Relaxed structures from a DFT study of PH3 adsorbed on Al-terminated θ-CuAl2(001)

They can include metastable forms and reference structures, such as a clean host or a free molecule. Learned potentials proposed many of the starting structures, and made any amorphous part.

A slab (Al64Cu24H3P), relaxed in rev-vdW-DF2 with the first 48 atoms held:
92
Lattice="12.0884 0 0 0 12.0884 0 0 0 25" pbc="T T F"
Al 3.979 0.957 6
Al 10.023 0.957 6
Al 0.957 2.065 6
Al 7.001 2.065 6
Al 5.088 3.979 6
Al 11.132 3.979 6
Al 2.065 5.088 6
Al 8.11 5.088 6
Al 3.979 7.001 6
Al 10.023 7.001 6
Al 0.957 8.11 6
Al 7.001 8.11 6
Al 5.088 10.023 6
Al 11.132 10.023 6
Al 2.065 11.132 6
Al 8.11 11.132 6
Cu 0 0 7.218
Cu 6.044 0 7.218
Cu 3.022 3.022 7.218
Cu 9.066 3.022 7.218
Cu 0 6.044 7.218
Cu 6.044 6.044 7.218
Cu 3.022 9.066 7.218
Cu 9.066 9.066 7.218
Al 2.065 0.957 8.435
Al 8.11 0.957 8.435
Al 5.088 2.065 8.435
Al 11.132 2.065 8.435
Al 0.957 3.979 8.435
Al 7.001 3.979 8.435
Al 3.979 5.088 8.435
Al 10.023 5.088 8.435
Al 2.065 7.001 8.435
Al 8.11 7.001 8.435
Al 5.088 8.11 8.435
Al 11.132 8.11 8.435
Al 0.957 10.023 8.435
Al 7.001 10.023 8.435
Al 3.979 11.132 8.435
Al 10.023 11.132 8.435
Cu 0 0 9.653
Cu 6.044 0 9.653
Cu 3.022 3.022 9.653
Cu 9.066 3.022 9.653
Cu 0 6.044 9.653
Cu 6.044 6.044 9.653
Cu 3.022 9.066 9.653
Cu 9.066 9.066 9.653
Al 3.967 0.95 10.822
Al 10.014 0.951 10.817
Al 0.941 2.081 10.814
Al 6.991 2.093 10.815
Al 5.104 3.982 10.823
Al 11.133 3.977 10.833
Al 2.071 5.096 10.817
Al 8.121 5.103 10.801
Al 3.96 6.991 10.808
Al 10.008 6.989 10.8
Al 0.929 8.119 10.815
Al 6.992 8.119 10.837
Al 5.096 10.015 10.81
Al 11.128 10.007 10.823
Al 2.071 11.143 10.823
Al 8.119 11.149 10.809
Cu 6.037 0.031 12.121
Cu 3.028 3.025 12.125
Cu 9.072 3.032 12.124
Cu 12.079 6.039 12.123
Cu 6.047 6.074 12.131
Cu 2.991 9.074 12.122
Cu 9.037 9.063 12.129
Cu 12.085 12.082 12.126
Al 2.097 0.924 13.099
Al 8.143 0.936 13.095
Al 11.165 2.091 13.107
Al 5.155 2.152 13.087
Al 0.931 3.945 13.107
Al 7.02 4.018 13.137
Al 3.952 5.123 13.105
Al 9.93 5.182 13.07
Al 2.086 6.967 13.095
Al 11.089 8.087 13.139
Al 5.079 8.17 13.078
Al 0.867 9.952 13.087
Al 6.944 10.033 13.083
Al 3.953 11.158 13.11
Al 9.987 11.157 13.106
Al 8.071 7.04 13.219
P 7.613 7.54 15.669
H 7.954 8.809 16.216
H 6.325 7.398 16.257
H 8.339 6.73 16.594

A slab (Al64Cu24H3P), relaxed in rev-vdW-DF2 with the first 48 atoms held:
92
Lattice="12.0884 0 0 0 12.0884 0 0 0 25" pbc="T T F"
Al 3.979 0.957 6
Al 10.023 0.957 6
Al 0.957 2.065 6
Al 7.001 2.065 6
Al 5.088 3.979 6
Al 11.132 3.979 6
Al 2.065 5.088 6
Al 8.11 5.088 6
Al 3.979 7.001 6
Al 10.023 7.001 6
Al 0.957 8.11 6
Al 7.001 8.11 6
Al 5.088 10.023 6
Al 11.132 10.023 6
Al 2.065 11.132 6
Al 8.11 11.132 6
Cu 0 0 7.218
Cu 6.044 0 7.218
Cu 3.022 3.022 7.218
Cu 9.066 3.022 7.218
Cu 0 6.044 7.218
Cu 6.044 6.044 7.218
Cu 3.022 9.066 7.218
Cu 9.066 9.066 7.218
Al 2.065 0.957 8.435
Al 8.11 0.957 8.435
Al 5.088 2.065 8.435
Al 11.132 2.065 8.435
Al 0.957 3.979 8.435
Al 7.001 3.979 8.435
Al 3.979 5.088 8.435
Al 10.023 5.088 8.435
Al 2.065 7.001 8.435
Al 8.11 7.001 8.435
Al 5.088 8.11 8.435
Al 11.132 8.11 8.435
Al 0.957 10.023 8.435
Al 7.001 10.023 8.435
Al 3.979 11.132 8.435
Al 10.023 11.132 8.435
Cu 0 0 9.653
Cu 6.044 0 9.653
Cu 3.022 3.022 9.653
Cu 9.066 3.022 9.653
Cu 0 6.044 9.653
Cu 6.044 6.044 9.653
Cu 3.022 9.066 9.653
Cu 9.066 9.066 9.653
Al 3.983 0.94 10.823
Al 10.015 0.948 10.81
Al 0.95 2.077 10.822
Al 6.991 2.084 10.808
Al 5.096 3.973 10.817
Al 11.143 3.973 10.822
Al 2.081 5.103 10.814
Al 8.119 5.115 10.815
Al 3.977 7 10.833
Al 10.006 7.004 10.823
Al 0.951 8.119 10.817
Al 6.989 8.125 10.8
Al 5.104 10.011 10.801
Al 11.15 10.013 10.809
Al 2.093 11.141 10.815
Al 8.119 11.14 10.837
Cu 0.03 0.007 12.122
Cu 3.025 3.016 12.125
Cu 9.073 3.054 12.121
Cu 12.082 6.047 12.125
Cu 6.039 6.054 12.124
Cu 3.032 9.061 12.124
Cu 9.064 9.095 12.128
Cu 6.076 12.084 12.131
Al 2.152 0.888 13.087
Al 8.172 0.964 13.077
Al 5.124 2.091 13.105
Al 11.158 2.091 13.11
Al 0.925 3.947 13.099
Al 6.967 3.958 13.095
Al 3.945 5.114 13.107
Al 9.953 5.176 13.087
Al 2.091 6.968 13.107
Al 8.087 7.043 13.139
Al 11.158 8.146 13.105
Al 5.181 8.203 13.07
Al 0.936 9.989 13.095
Al 4.019 11.112 13.137
Al 10.033 11.187 13.082
Al 7.042 10.059 13.218
P 7.53 10.53 15.667
H 8.799 10.228 16.237
H 7.351 11.825 16.231
H 6.724 9.801 16.593

A slab (Al64Cu24H3P), relaxed in rev-vdW-DF2 with the first 48 atoms held:
92
Lattice="12.0884 0 0 0 12.0884 0 0 0 25" pbc="T T F"
Al 3.979 0.957 6
Al 10.023 0.957 6
Al 0.957 2.065 6
Al 7.001 2.065 6
Al 5.088 3.979 6
Al 11.132 3.979 6
Al 2.065 5.088 6
Al 8.11 5.088 6
Al 3.979 7.001 6
Al 10.023 7.001 6
Al 0.957 8.11 6
Al 7.001 8.11 6
Al 5.088 10.023 6
Al 11.132 10.023 6
Al 2.065 11.132 6
Al 8.11 11.132 6
Cu 0 0 7.218
Cu 6.044 0 7.218
Cu 3.022 3.022 7.218
Cu 9.066 3.022 7.218
Cu 0 6.044 7.218
Cu 6.044 6.044 7.218
Cu 3.022 9.066 7.218
Cu 9.066 9.066 7.218
Al 2.065 0.957 8.435
Al 8.11 0.957 8.435
Al 5.088 2.065 8.435
Al 11.132 2.065 8.435
Al 0.957 3.979 8.435
Al 7.001 3.979 8.435
Al 3.979 5.088 8.435
Al 10.023 5.088 8.435
Al 2.065 7.001 8.435
Al 8.11 7.001 8.435
Al 5.088 8.11 8.435
Al 11.132 8.11 8.435
Al 0.957 10.023 8.435
Al 7.001 10.023 8.435
Al 3.979 11.132 8.435
Al 10.023 11.132 8.435
Cu 0 0 9.653
Cu 6.044 0 9.653
Cu 3.022 3.022 9.653
Cu 9.066 3.022 9.653
Cu 0 6.044 9.653
Cu 6.044 6.044 9.653
Cu 3.022 9.066 9.653
Cu 9.066 9.066 9.653
Al 3.969 0.947 10.837
Al 9.995 0.947 10.815
Al 0.938 2.075 10.809
Al 6.986 2.077 10.801
Al 5.099 3.963 10.801
Al 11.137 3.97 10.817
Al 2.082 5.084 10.823
Al 8.111 5.089 10.832
Al 3.969 6.973 10.815
Al 10.008 6.986 10.814
Al 0.945 8.116 10.822
Al 6.992 8.115 10.817
Al 5.097 10.005 10.809
Al 11.138 10.011 10.823
Al 2.074 11.139 10.81
Al 8.106 11.148 10.823
Cu 6.014 0.003 12.129
Cu 3.025 2.992 12.131
Cu 9.057 3.027 12.123
Cu 0.006 6.041 12.125
Cu 6.05 6.035 12.124
Cu 3.015 9.035 12.121
Cu 9.063 9.073 12.126
Cu 12.057 12.081 12.122
Al 2.056 0.897 13.079
Al 8.067 0.979 13.14
Al 11.152 2.099 13.095
Al 0.931 3.943 13.105
Al 6.91 3.886 13.07
Al 3.999 5.048 13.137
Al 9.997 5.121 13.107
Al 2.134 6.913 13.087
Al 8.143 6.975 13.107
Al 5.121 8.13 13.095
Al 11.164 8.142 13.1
Al 0.931 9.997 13.11
Al 6.965 9.997 13.105
Al 3.92 11.123 13.081
Al 9.933 11.202 13.086
Al 5.051 2.028 13.216
P 4.586 1.542 15.666
H 4.87 0.265 16.226
H 3.299 1.742 16.242
H 5.337 2.33 16.59
